Relaxed surfaces of AlTlO2 (I-42d)

Miller indices refer to the conventional cell with roughly a = 5.4 Å, c = 8.1 Å. A slab's termination, or an adsorbate's site, needn't be the most stable one. Unless it was free, the lattice is the bulk crystal's, which may come from another functional.

A (101) slab (12 Al, 24 O and 12 Tl atoms), relaxed in r2SCAN with the first 18 atoms held:
48
Lattice="5.5503 0 0 0 9.6863 0 0 0 28.0462" pbc="T T F"
O 0.427 3.308 11.749
O 3.202 8.151 11.749
Tl 2.775 1.699 12.317
Tl 0 6.542 12.317
Al 0 3.326 13.455
Al 2.775 8.169 13.455
O 4.163 4.384 13.673
O 1.388 9.227 13.673
O 5.123 1.717 14.023
O 2.348 6.561 14.023
O 1.388 3.894 14.373
O 4.163 8.737 14.373
Al 0 0.109 14.592
Al 2.775 4.952 14.592
Tl 2.775 1.736 15.729
Tl 0 6.579 15.729
O 0.427 0.127 16.297
O 3.202 4.97 16.297
Tl 4.021 7.789 6.575
Tl 1.738 4.812 7.012
O 0.213 6.451 7.361
O 3.911 7.685 9.025
O 1.434 3.131 9.064
Al 5.398 6.716 9.058
Al 2.67 1.983 9.321
O 4.242 2.509 9.568
O 2.368 0.356 9.673
O 5.115 5.207 9.888
O 1.098 7.56 9.946
Al 0.014 3.533 10.063
Al 2.656 8.334 10.07
Tl 5.465 0.093 11.013
Tl 2.799 5.155 11.177
Tl 2.799 7.966 16.869
Tl 5.465 3.342 17.033
Al 2.656 4.787 17.976
Al 0.014 9.588 17.983
O 1.098 5.561 18.1
O 5.115 7.914 18.158
O 2.368 3.079 18.373
O 4.242 0.926 18.479
Al 2.67 1.452 18.725
O 1.434 0.304 18.982
O 3.911 5.436 19.021
Al 5.398 6.405 18.989
O 0.213 6.67 20.686
Tl 1.738 8.309 21.035
Tl 4.021 5.332 21.471

A (101) slab (6 Al, 12 O and 6 Tl atoms), relaxed in r2SCAN with the first 8 atoms held:
24
Lattice="5.5503 0 0 -2.7751 4.8432 0 0 0 26.909" pbc="T T F"
Al 2.775 1.663 11.749
O 1.388 2.721 11.967
O 2.348 0.055 12.317
O 4.163 2.231 12.668
Al 0 3.289 12.886
Tl 0 0.073 14.023
O 0.427 3.308 14.592
Tl 2.775 1.699 15.16
Al 0.192 0.051 7.599
O 4.574 1.264 7.639
O 1.811 0.476 7.798
O 2.525 3.277 7.806
Al 3 1.659 8.298
Tl 0.127 3.243 9.125
O 3.177 1.632 10.044
Tl 2.728 4.811 10.783
Al -0.09 3.27 16.267
O -1.787 3.82 16.335
O 0.021 1.627 16.899
O 0.981 4.247 17.287
Al 2.669 4.771 17.39
Tl 2.259 1.499 18.566
O -2.128 4.706 18.979
Tl -0.6 3.087 19.601

A (101) slab (20 Al, 40 O and 20 Tl atoms), relaxed in r2SCAN with the first 30 atoms held:
80
Lattice="5.5503 0 0 0 9.6863 0 0 0 37.1437" pbc="T T F"
O 1.388 3.894 14.373
O 4.163 8.737 14.373
Al 0 0.109 14.592
Al 2.775 4.952 14.592
Tl 2.775 1.736 15.729
Tl 0 6.579 15.729
O 0.427 0.127 16.297
O 3.202 4.97 16.297
Tl 0 3.362 16.866
Tl 2.775 8.205 16.866
Al 0 0.145 18.003
Al 2.775 4.989 18.003
O 4.163 1.204 18.222
O 1.388 6.047 18.222
O 2.348 3.38 18.572
O 5.123 8.223 18.572
O 1.388 0.714 18.922
O 4.163 5.557 18.922
Al 2.775 1.772 19.14
Al 0 6.615 19.14
Tl 0 3.398 20.278
Tl 2.775 8.242 20.278
O 3.202 1.79 20.846
O 0.427 6.633 20.846
Tl 0 0.182 21.415
Tl 2.775 5.025 21.415
Al 2.775 1.808 22.552
Al 0 6.651 22.552
O 1.388 2.866 22.77
O 4.163 7.71 22.77
Tl 3.919 7.559 6.59
Tl 1.659 4.671 7.029
O 0.124 6.276 7.448
O 3.796 7.556 9.037
O 1.424 3.123 9.126
Al 5.319 6.641 9.128
Al 2.654 1.968 9.393
O 4.236 2.496 9.562
O 2.348 0.33 9.681
O 0.99 7.577 9.956
Al 0.001 3.485 10.135
O 5.107 5.174 10.071
Al 2.574 8.299 10.064
Tl 5.359 0.16 10.929
Tl 2.803 5.155 11.211
O 3.14 8.107 11.728
O 0.413 3.076 11.787
Tl 0.033 6.67 12.407
Tl 2.641 1.691 12.533
Al 5.523 3.312 13.476
Al 2.774 8.177 13.454
O 4.142 4.389 13.631
O 1.418 9.297 13.665
O 5.091 1.746 14.146
O 2.359 6.584 14.068
O 5.091 5.015 22.998
O 2.359 0.177 23.076
O 4.142 2.371 23.513
O 1.418 7.15 23.478
Al 5.523 3.449 23.667
Al 2.774 8.27 23.69
Tl 2.641 5.07 24.611
Tl 0.033 0.09 24.736
O 0.413 3.684 25.357
O 3.14 8.34 25.415
Tl 2.803 1.606 25.933
Tl 5.359 6.6 26.214
Al 0.001 3.276 27.009
O 5.107 1.586 27.073
Al 2.574 8.148 27.08
O 0.99 8.87 27.187
O 2.348 6.43 27.463
O 4.236 4.264 27.582
Al 2.654 4.793 27.751
Al 5.319 0.12 28.016
O 1.424 3.637 28.018
O 3.796 8.891 28.107
O 0.124 0.484 29.696
Tl 1.659 2.089 30.115
Tl 3.919 8.888 30.554

A (101) slab (10 Al, 20 O and 10 Tl atoms), relaxed in r2SCAN with the first 16 atoms held:
40
Lattice="5.5503 0 0 -2.7751 4.8432 0 0 0 36.0065" pbc="T T F"
Tl 0 0.073 14.023
O 0.427 3.308 14.592
Tl 2.775 1.699 15.16
Al 0 3.326 16.297
O -1.388 4.384 16.516
O -0.427 1.717 16.866
O 1.388 3.894 17.216
Al 0 0.109 17.435
Tl 2.775 1.736 18.572
O 0.427 0.127 19.14
Tl 0 3.362 19.709
Al 0 0.145 20.846
O 4.163 1.204 21.065
O 2.348 3.38 21.415
O 1.388 0.714 21.765
Al 2.775 1.772 21.983
Al 0.229 0.044 7.554
O 4.624 1.272 7.647
O 1.866 0.444 7.668
O 2.535 3.27 7.721
Al 3.011 1.653 8.228
Tl 0.204 3.289 9.056
O 3.052 1.597 9.975
Tl 0.149 0.119 10.752
Al 2.944 1.711 11.708
O 1.783 2.977 12.162
O 2.447 0.143 12.389
O -1.008 2.128 12.364
Al 0.182 3.345 12.842
Tl -0.023 3.404 23.056
O 3.242 1.748 23.686
Tl -0.071 0.184 24.213
Al 2.679 1.729 25.353
O 0.981 2.274 25.386
O 2.807 0.089 25.992
O 3.752 2.715 26.364
Al -0.104 3.226 26.454
Tl 2.275 4.773 27.641
O 0.664 3.139 28.035
Tl 2.181 1.516 28.677

A (213) slab (18 Al, 36 O and 18 Tl atoms), relaxed in r2SCAN with the first 28 atoms held:
72
Lattice="5.5503 0 0 -2.7751 12.2268 0 0 0 30.3567" pbc="T T F"
O 2.348 1.954 12.121
Tl 0 9.034 12.346
O 1.388 12.03 12.605
Al 2.775 10.967 12.796
O 0.427 5.82 13.022
Al 2.775 0.673 13.247
O -1.388 11.836 13.438
Tl 0 2.606 13.697
O 2.348 9.686 13.923
Tl 2.775 4.539 14.148
O -1.388 7.535 14.407
Al 0 6.472 14.598
O 3.202 1.325 14.823
Al 2.775 8.404 15.049
O 1.388 7.341 15.24
Tl 0 10.337 15.499
O -0.427 5.19 15.724
Tl 0 0.043 15.95
O 1.388 3.039 16.209
Al 2.775 1.976 16.4
O 3.202 9.056 16.625
Al 0 3.909 16.85
O 4.163 2.845 17.041
Tl 2.775 5.842 17.301
O 2.348 0.695 17.526
Tl 0 7.774 17.751
O 1.388 10.771 18.011
Al 2.775 9.707 18.202
Tl 2.538 8.016 6.828
O 3.896 0.795 7.131
O 1.118 1.248 7.595
Al 5.371 0.182 7.659
O 0.631 7.104 7.791
Al 2.707 1.563 8.04
Tl 0.452 4.814 8.248
O 2.689 10.936 8.452
O -1.754 8.441 9.122
Al -0.104 7.796 9.213
O 3.096 2.48 9.395
Al 2.668 9.669 9.664
O 1.004 9.068 9.83
Tl -0.156 11.363 10.067
O -0.293 6.434 10.341
Tl 0.005 1.524 10.636
O 1.604 4.425 10.846
Al 2.851 3.218 10.977
O -2.322 10.348 11.19
Tl 2.874 6.885 11.422
O 4.399 3.901 11.492
Al 0.122 5.139 11.454
O 0.47 4.519 18.443
Al -0.005 11.646 18.619
O -1.451 10.678 18.851
Tl 0.009 0.753 19.246
O 2.431 8.393 19.298
Tl 2.732 3.218 19.386
O 3.943 6.009 19.615
Al -0.095 5.182 19.963
O 3.144 0.102 20.19
Al 2.733 7.069 20.383
O 1.204 6.158 20.66
O -0.485 3.967 21.208
Tl -0.31 9.806 21.151
Al 2.799 0.716 21.817
O 1.615 2.029 21.81
Al -0.025 2.449 21.807
O 3.336 7.273 22.023
O 4.376 1.331 22.381
Tl 2.596 5.037 22.669
O -0.67 11.581 22.666
Tl -0.086 7.102 22.851
Tl -2.648 11.696 23.818

A (001) slab (10 Al, 20 O and 10 Tl atoms), relaxed in r2SCAN with the first 16 atoms held:
40
Lattice="5.5819 0 0 -0.0631 5.5815 0 0 0 33.4188" pbc="T T F"
O 0.165 4.401 13.087
Tl 2.791 0 13.766
Al -0.032 2.791 13.766
O 3.942 2.576 14.445
O 1.151 2.576 15.049
Tl 0 0 15.728
Al 2.759 2.791 15.728
O 2.956 4.401 16.407
O 2.988 1.61 17.012
Al 2.791 0 17.691
Tl -0.032 2.791 17.691
O 1.12 5.367 18.37
O 3.911 5.367 18.974
Al 0 0 19.653
Tl 2.759 2.791 19.653
O 0.197 1.61 20.332
Tl 5.447 0.129 7.486
O 0.746 2.321 7.684
Al 2.291 2.482 8.326
O 3.24 1.123 8.735
O 2.95 3.92 8.936
Tl 5.205 2.887 9.873
Al 2.739 5.404 9.863
O 1.099 5.493 10.46
O 3.874 5.477 11.198
Al 0.01 0.016 11.793
Tl 2.59 2.683 11.944
O 0.289 1.565 12.57
O 0.258 4.356 20.849
Tl 2.559 5.474 21.475
Al -0.021 2.807 21.625
O 3.906 2.687 22.221
O 1.13 2.702 22.959
Tl 5.236 0.096 23.546
Al 2.77 2.613 23.556
O 2.982 1.13 24.483
O 3.209 3.913 24.684
Al 2.26 5.272 25.093
O 0.714 5.112 25.734
Tl 5.416 2.92 25.933
